Relaxed crystal structures

Ba2CrNbO6 (P63/mmc), relaxed in r2SCAN+U:
{"group": "P6_3/mmc", "cell": {"a": 5.749, "c": 18.842}, "sites": [["Ba", "2a", 0, 0, 0], ["Ba", "2c", "1/3", "2/3", 0.25], ["Ba", "4f", "1/3", "2/3", 0.6409], ["Cr", "4e", 0, 0, 0.183], ["Nb", "4f", "1/3", "2/3", 0.0644], ["O", "6g", 0.5, 0, 0], ["O", "6h", 0.8496, 0.6992, 0.25], ["O", "12k", 0.1696, 0.3392, 0.1212]]}

Ra2CrNbO6 (P63/mmc), relaxed in r2SCAN+U:
{"group": "P6_3/mmc", "cell": {"a": 5.843, "c": 19.043}, "sites": [["Ra", "2a", 0, 0, 0], ["Ra", "2c", "1/3", "2/3", 0.25], ["Ra", "4f", "1/3", "2/3", 0.6387], ["Cr", "4e", 0, 0, 0.1831], ["Nb", "4f", "1/3", "2/3", 0.0642], ["O", "6g", 0.5, 0, 0], ["O", "6h", 0.8535, 0.707, 0.25], ["O", "12k", 0.1716, 0.3432, 0.1205]]}

Sr2CrNbO6 (P63/mmc), relaxed in r2SCAN+U:
{"group": "P6_3/mmc", "cell": {"a": 5.605, "c": 18.56}, "sites": [["Sr", "2a", 0, 0, 0], ["Sr", "2c", "1/3", "2/3", 0.25], ["Sr", "4f", "1/3", "2/3", 0.6472], ["Cr", "4e", 0, 0, 0.1834], ["Nb", "4f", "1/3", "2/3", 0.0648], ["O", "6g", 0.5, 0, 0], ["O", "6h", 0.8427, 0.6854, 0.25], ["O", "12k", 0.1671, 0.3342, 0.1225]]}

Ba2CrVO6 (P63/mmc), relaxed in r2SCAN+U:
{"group": "P6_3/mmc", "cell": {"a": 5.621, "c": 18.371}, "sites": [["Ba", "2a", 0, 0, 0], ["Ba", "2c", "1/3", "2/3", 0.25], ["Ba", "4f", "1/3", "2/3", 0.6323], ["Cr", "4e", 0, 0, 0.1815], ["V", "4f", "1/3", "2/3", 0.0639], ["O", "6g", 0.5, 0, 0], ["O", "6h", 0.8492, 0.6984, 0.25], ["O", "12k", 0.1753, 0.3506, 0.1185]]}
